Relaxed structures: Cu3Al with Co on 5 of 18 Cu sites and Sn on 2 of 6 Al sites

The cell and atoms relaxed within their starting symmetry. The learned potential PET-MAD chose the sites of any additives.

The crystal (Al4Co5Cu13Sn2), relaxed in r2SCAN:
24
Lattice="5.9834 0.1044 -0.1791 2.8638 6.3998 0.2452 0.2458 1.7609 7.9849" pbc="T T T"
Cu 5.343 1.596 -0.007
Cu 6.537 6.147 0.721
Al 3.812 5.96 0.981
Cu 2.184 4.066 1.278
Co 5.245 3.99 1.363
Al 3.694 2.117 1.841
Cu 0.863 2.068 2.095
Co 8.146 6.693 2.584
Co 5.276 6.598 2.824
Cu 3.689 4.582 3.266
Sn 6.828 4.601 3.309
Cu 5.109 2.631 3.838
Cu 2.54 2.488 4.086
Sn 3.682 6.928 4.807
Cu 6.821 6.906 4.906
Cu 5.229 4.877 5.348
Co 2.389 4.786 5.578
Cu 6.814 3.015 5.834
Al 3.934 2.898 6.11
Co 5.257 7.416 6.814
Cu 8.383 7.393 6.893
Al 6.758 5.493 7.242
Cu 3.989 5.289 7.445
Cu 2.32 3.442 7.947
